Relaxed structures: Pnnm PtGe2(101) on Im-3m W(110)

2 cells of PtGe2(101) on 12 of W(110), with [010] along [001]; the film is strained by +3.6% and +1.6% in the plane and −2.3% along its normal. The learned potential PET-MAD placed the film on the substrate, for up to three pairs of terminations. DFT then relaxed up to 6 Å on each side of the interface, with the rest of the substrate held and the rest of the film rigid, and the same atoms of each slab alone.

The interface (40 Ge, 20 Pt and 72 W atoms), relaxed in r2SCAN+rVV10:
132
Lattice="-3.6475 -5.1584 0 10.9426 -7.7376 0 0 0 38.4" pbc="T T F"
W 5.472 -11.604 7.295
W 1.825 -9.024 7.295
W 4.56 -9.024 7.295
W 7.296 -9.024 7.295
W -1.823 -6.445 7.295
W 0.913 -6.445 7.295
W 3.648 -6.445 7.295
W 6.384 -6.445 7.295
W -2.735 -3.866 7.295
W 0.001 -3.866 7.295
W 2.736 -3.866 7.295
W -0.911 -1.287 7.295
W 3.649 -10.315 9.447
W 6.384 -10.315 9.447
W 0.001 -7.736 9.447
W 2.737 -7.736 9.447
W 5.473 -7.736 9.447
W 8.208 -7.736 9.447
W -3.646 -5.157 9.447
W -0.911 -5.157 9.447
W 1.825 -5.157 9.447
W 4.561 -5.157 9.447
W -1.823 -2.578 9.447
W 0.913 -2.578 9.447
W 4.559 -9.027 11.674
W 7.295 -9.027 11.674
W 0.912 -6.448 11.674
W 3.648 -6.448 11.674
W 6.383 -6.448 11.674
W 9.119 -6.448 11.674
W -2.736 -3.869 11.674
W 0 -3.869 11.674
W 2.736 -3.869 11.674
W 5.471 -3.869 11.674
W -0.912 -1.29 11.674
W 1.824 -1.29 11.674
W 6.382 -10.325 13.92
W 9.111 -10.318 13.93
W -0.003 -7.729 13.907
W 2.741 -7.737 13.899
W 5.476 -7.746 13.909
W 8.21 -7.749 13.916
W -0.923 -5.154 13.915
W 1.821 -5.153 13.899
W 4.561 -5.154 13.895
W 7.295 -5.164 13.912
W 0.903 -2.573 13.916
W -0.003 -0.007 13.932
W 1.84 -8.998 16.133
W 4.552 -9.031 16.149
W 0.92 -6.439 16.114
W 3.66 -6.435 16.107
W 6.378 -6.448 16.116
W -0.008 -3.873 16.14
W 2.76 -3.835 16.104
W 7.274 -9.056 16.162
W 10.01 -9.04 16.195
W 9.101 -6.479 16.155
W -2.75 -3.893 16.188
W 1.817 -1.291 16.174
W 1.884 -5.107 18.234
W 6.339 -10.393 18.337
W 5.433 -7.759 18.312
W 4.567 -5.121 18.265
W 0.935 -2.575 18.342
W 0.018 -7.735 18.41
W 2.73 -7.715 18.361
W 8.151 -7.715 18.351
W -0.864 -5.187 18.355
W 7.261 -5.16 18.387
W -1.851 -2.656 18.381
W 10.911 -7.755 18.485
Ge 6.842 -8.984 20.408
Ge 4.976 -6.236 20.515
Ge 1.026 -5.697 20.498
Ge -0.468 -2.173 20.53
Pt 4.293 -8.638 20.685
Pt 3.314 -4.3 20.681
Pt -1.348 -4.553 20.829
Ge 2.087 -1.991 20.788
Ge 7.295 -11.504 20.921
Ge 1.775 -8.111 20.9
Pt 9.031 -7.905 20.89
Ge 7.462 -5.917 21.009
Ge 5.582 -8.55 22.927
Ge 3.693 -5.39 22.925
Ge 0.143 -4.616 22.888
Ge 9.29 -9.216 23.038
Pt 3.064 -7.841 23.221
Pt 2.231 -3.205 23.191
Pt 7.695 -7.095 23.288
Pt -2.394 -3.866 23.321
Ge 0.668 -7.016 23.622
Ge 6.108 -5.095 23.649
Ge 6.118 -10.879 23.671
Ge 0.747 -1.169 23.658
Ge 8.081 -8.432 25.423
Ge 4.502 -7.749 25.399
Ge 2.61 -4.563 25.423
Ge -0.969 -3.88 25.399
Pt 7.473 -10.86 25.81
Pt 2.002 -6.991 25.81
Pt 6.562 -6.347 25.81
Pt 1.09 -2.478 25.81
Ge 4.976 -10.105 26.218
Ge 10.509 -8.132 26.194
Ge -0.495 -6.236 26.218
Ge 5.038 -4.263 26.194
Ge 8.788 -10.777 28.037
Ge 6.919 -7.617 28.047
Ge 3.317 -6.908 28.037
Ge 1.448 -3.748 28.047
Pt 6.364 -10.066 28.353
Pt 0.892 -6.197 28.353
Pt 5.44 -5.569 28.352
Pt -0.031 -1.7 28.352
Ge 3.863 -9.307 28.668
Ge 9.369 -7.337 28.66
Ge -1.609 -5.438 28.668
Ge 3.897 -3.468 28.66
Ge 7.579 -9.884 30.724
Ge 5.67 -6.779 30.725
Ge 2.108 -6.015 30.724
Ge 0.199 -2.91 30.725
Pt 5.087 -9.251 30.805
Pt 9.714 -8.51 30.801
Pt -0.384 -5.383 30.805
Pt 4.243 -4.641 30.801
Ge 2.72 -8.517 31.119
Ge 8.235 -6.524 31.113
Ge -2.752 -4.648 31.119
Ge 2.764 -2.655 31.113

The strained slab of Pnnm PtGe2(101) alone (40 Ge and 20 Pt atoms), relaxed in r2SCAN+rVV10:
60
Lattice="-3.6475 -5.1584 0 10.9426 -7.7376 0 0 0 24" pbc="T T F"
Ge 6.667 -9.289 6.667
Ge 4.793 -6.133 6.67
Ge 1.196 -5.42 6.668
Ge -0.678 -2.264 6.67
Pt 4.292 -8.559 6.991
Pt 8.786 -8.006 6.989
Pt -1.18 -4.69 6.99
Pt 3.314 -4.138 6.989
Ge 7.279 -11.789 7.077
Ge 1.808 -7.92 7.077
Ge 7.354 -5.88 7.075
Ge 1.882 -2.011 7.075
Ge 9.134 -9.174 9.132
Ge 5.511 -8.514 9.128
Ge 3.663 -5.305 9.132
Ge 0.039 -4.644 9.127
Pt 3.021 -7.75 9.457
Pt 7.598 -7.088 9.458
Pt -2.45 -3.881 9.457
Pt 2.126 -3.219 9.458
Ge 6.078 -10.9 9.782
Ge 0.606 -7.031 9.782
Ge 6.11 -5.051 9.767
Ge 0.639 -1.182 9.767
Ge 8.004 -8.402 11.61
Ge 4.425 -7.718 11.586
Ge 2.532 -4.533 11.61
Ge -1.046 -3.85 11.586
Pt 7.396 -10.829 11.998
Pt 1.925 -6.961 11.998
Pt 6.484 -6.316 11.997
Pt 1.013 -2.448 11.997
Ge 4.899 -10.074 12.405
Ge 10.432 -8.101 12.381
Ge -0.573 -6.205 12.405
Ge 4.96 -4.233 12.381
Ge 8.711 -10.746 14.224
Ge 6.841 -7.587 14.234
Ge 3.239 -6.878 14.224
Ge 1.37 -3.718 14.234
Pt 6.286 -10.036 14.54
Pt 0.815 -6.167 14.54
Pt 5.362 -5.538 14.539
Pt -0.109 -1.669 14.539
Ge 9.291 -7.307 14.848
Ge 3.82 -3.438 14.848
Ge 3.785 -9.277 14.855
Ge -1.686 -5.408 14.855
Ge 7.501 -9.854 16.912
Ge 5.593 -6.748 16.912
Ge 2.03 -5.985 16.912
Ge 0.121 -2.88 16.912
Pt 5.009 -9.221 16.992
Pt 9.637 -8.48 16.988
Pt -0.462 -5.352 16.992
Pt 4.165 -4.611 16.988
Ge 2.642 -8.487 17.306
Ge 8.158 -6.493 17.3
Ge -2.829 -4.618 17.306
Ge 2.687 -2.625 17.3
